Relaxed structures: I41/a BaMoO4(001) on C2/m Al2O3(100)

1 cell of BaMoO4(001) on 2 of Al2O3(100), with [010] along [001]; the film is strained by +3.9% and +0.4% in the plane and −2.1% along its normal. The learned potential PET-MAD placed the film on the substrate, for up to three pairs of terminations. DFT then relaxed up to 6 Å on each side of the interface, with the rest of the substrate held and the rest of the film rigid, and the same atoms of each slab alone.

The interface (32 Al, 6 Ba, 6 Mo and 72 O atoms), relaxed in r2SCAN+rVV10:
116
Lattice="0 5.6097 0 -5.8057 0 0 0 0 53.76" pbc="T T F"
O -4.354 1.139 6.888
O -1.451 1.139 6.888
O -4.355 4.311 6.913
O -1.452 4.311 6.913
Al -2.902 5.534 7.147
Al 0 5.534 7.147
Al -4.354 2.719 7.727
Al -1.451 2.719 7.727
O -5.805 2.703 8.742
O -2.902 2.703 8.742
O -5.805 5.559 8.966
O -2.902 5.559 8.966
Al -4.354 5.522 9.932
Al -1.451 5.522 9.932
Al -5.805 2.798 10.623
Al -2.902 2.798 10.623
O -4.354 3.965 10.716
O -1.451 3.965 10.716
O -4.353 1.454 10.821
O -1.451 1.454 10.821
O -2.903 2.636 12.569
O 0 2.636 12.569
O -2.903 0.106 12.697
O 0 0.106 12.697
Al -4.354 1.284 12.739
Al -1.451 1.284 12.739
Al -2.903 4.162 13.507
Al 0 4.162 13.507
O -4.354 4.113 14.489
O -1.451 4.113 14.489
O -4.354 1.406 14.598
O -1.451 1.406 14.598
Al -2.903 1.357 15.58
Al 0 1.357 15.58
Al -4.354 4.235 16.348
Al -1.451 4.235 16.348
O -2.903 5.413 16.39
O 0 5.413 16.39
O -2.903 2.883 16.518
O 0 2.883 16.518
O -4.354 4.061 18.271
O -1.451 4.061 18.271
O -4.354 1.531 18.399
O -1.451 1.531 18.399
Al -2.903 2.709 18.441
Al 0 2.709 18.441
Al -4.354 5.587 19.209
Al -1.451 5.587 19.209
O -2.903 5.538 20.191
O 0 5.538 20.191
O -2.903 2.831 20.3
O 0 2.831 20.3
Al -4.354 2.782 21.282
Al -1.451 2.782 21.282
Al -2.903 0.05 22.05
Al 0 0.05 22.05
O -4.354 1.228 22.091
O -1.451 1.228 22.091
O -4.354 4.308 22.22
O -1.451 4.308 22.22
O -2.903 5.484 23.982
O 0 5.487 23.979
O 0 2.94 24.094
O -2.902 2.951 24.112
Al -4.361 4.125 24.141
Al -1.444 4.126 24.142
Al -2.902 1.398 24.928
Al 0 1.4 24.939
O -4.349 1.364 25.92
O -1.456 1.36 25.921
O -4.376 4.239 25.994
O -1.429 4.244 25.996
Al -2.903 4.223 26.922
Al -5.804 4.205 27.019
Al -4.35 1.401 27.798
Al -1.454 1.387 27.802
O -0.007 2.651 27.846
O -2.909 0.095 27.905
O -2.897 2.703 27.867
O -5.798 0.114 27.964
O -1.482 1.371 29.783
O -4.329 1.487 29.785
Ba -2.847 3.842 30.334
Mo -5.779 0.858 30.605
O -5.57 4.71 30.907
O -0.021 1.649 32.14
O -3.285 2.519 32.631
O -2.164 5.449 32.553
Mo -2.713 1.16 33.609
Ba -5.644 3.946 33.575
O -4.023 0.443 34.579
O -1.403 1.857 34.58
O -4.023 3.248 35.69
O -1.403 4.662 35.69
Ba -5.615 1.15 36.68
Mo -2.713 3.955 36.665
O -1.999 2.665 37.657
O -3.426 5.244 37.657
O -4.901 2.665 38.792
O -0.524 5.244 38.792
Ba -2.712 1.149 39.77
Mo -5.616 3.954 39.785
O -1.12 3.247 40.76
O -4.306 4.662 40.76
O -1.121 0.443 41.87
O -4.306 1.857 41.87
Mo -5.615 1.149 42.842
Ba -2.713 3.955 42.864
O -0.531 2.442 43.824
O -4.893 5.464 43.823
O -3.533 2.442 44.954
O -1.894 5.458 44.962
Mo -2.716 1.147 45.894
Ba -5.617 3.954 45.93
O -3.938 0.353 46.871
O -1.501 1.949 46.873

The strained slab of I41/a BaMoO4(001) alone (6 Ba, 6 Mo and 24 O atoms), relaxed in r2SCAN+rVV10:
36
Lattice="0 5.6097 0 -5.8057 0 0 0 0 30.72" pbc="T T F"
O -1.042 0.349 6.714
O -4.41 1.944 6.712
Mo -5.625 1.142 7.691
Ba -2.72 3.948 7.654
O -0.635 2.437 8.632
O -4.802 5.452 8.621
O -3.439 2.437 9.761
O -1.995 5.459 9.762
Mo -2.717 1.144 10.743
Ba -5.621 3.951 10.721
O -4.028 0.438 11.714
O -1.407 1.852 11.715
O -4.028 3.243 12.825
O -1.408 4.657 12.825
Ba -5.62 1.145 13.815
Mo -2.717 3.95 13.8
O -2.003 2.661 14.792
O -3.431 5.239 14.793
O -4.906 2.661 15.927
O -0.528 5.24 15.928
Ba -2.717 1.145 16.905
Mo -5.62 3.95 16.92
O -1.125 3.243 17.895
O -4.31 4.657 17.895
O -1.125 0.438 19.006
O -4.31 1.852 19.005
Mo -5.62 1.145 19.977
Ba -2.717 3.951 19.999
O -0.536 2.438 20.959
O -4.898 5.46 20.958
O -3.537 2.438 22.089
O -1.899 5.453 22.098
Mo -2.72 1.143 23.029
Ba -5.621 3.949 23.066
O -3.943 0.348 24.006
O -1.506 1.944 24.009
